Relaxed surfaces of Nb2S2O11 (R32)

Miller indices refer to the conventional cell with roughly a = 5.1 Å, c = 27.6 Å. A slab's termination, or an adsorbate's site, needn't be the most stable one. Unless it was free, the lattice is the bulk crystal's, which may come from another functional.

A (0001) slab (4 Nb, 22 O and 4 S atoms), relaxed in r2SCAN+rVV10:
30
Lattice="5.1427 0 0 -2.5713 4.4537 0 0 0 31.7927" pbc="T T F"
O 0 0 7.4
S 0 0 8.809
O -0.385 1.336 9.394
O 1.607 3.452 9.394
O -1.222 4.12 9.394
Nb 0 2.969 10.599
O 3.06 0 11.663
O 1.041 1.804 11.663
O -1.53 2.65 11.663
Nb 2.571 1.485 12.727
O 1.331 0.388 13.95
O 4.141 0.959 13.95
O 2.241 3.107 13.95
S 0 0 14.524
O 0 0 15.939
O 0 2.969 15.854
S 0 2.969 17.269
O -1.001 2.01 17.843
O 1.331 2.581 17.843
O -0.33 4.316 17.843
Nb 2.571 1.485 19.066
O 3.613 0.319 20.13
O 1.041 1.165 20.13
O 3.06 2.969 20.13
Nb 0 0 21.193
O -0.385 1.634 22.399
O 1.349 3.303 22.399
O -0.964 3.971 22.399
S 0 2.969 22.983
O 0 2.969 24.393

A (0001) slab (6 Nb, 33 O and 6 S atoms), relaxed in r2SCAN+rVV10 with the first 17 atoms held:
45
Lattice="5.1427 0 0 -2.5713 4.4537 0 0 0 40.2532" pbc="T T F"
O 0 0 15.942
O 0 2.969 15.85
S 0 2.969 17.266
O -1.002 2.011 17.84
O 1.331 2.581 17.84
O -0.329 4.316 17.84
Nb 2.571 1.485 19.062
O 3.615 0.323 20.127
O 1.043 1.162 20.127
O 3.056 2.969 20.127
Nb 0 0 21.191
O -0.329 1.622 22.413
O 1.331 3.358 22.413
O -1.002 3.927 22.413
S 0 2.969 22.987
O 2.571 1.485 24.311
O 0 2.969 24.403
O 0 0 7.403
S 0 0 8.812
O -0.385 1.336 9.396
O 1.607 3.452 9.396
O -1.222 4.12 9.396
Nb 0 2.969 10.601
O 3.059 0 11.665
O 1.042 1.804 11.665
O -1.53 2.649 11.665
Nb 2.571 1.485 12.73
O 1.331 0.388 13.953
O 4.141 0.959 13.953
O 2.241 3.107 13.953
S 0 0 14.527
S 2.571 1.485 25.726
O 1.57 0.526 26.3
O 3.903 1.097 26.3
O 2.241 2.831 26.3
Nb 0 0 27.524
O 0.488 1.484 28.588
O -1.53 3.289 28.588
O 1.042 4.134 28.588
Nb 0 2.969 29.652
O 2.186 0.149 30.857
O 3.921 1.819 30.857
O 1.607 2.486 30.857
S 2.571 1.485 31.441
O 2.571 1.485 32.85
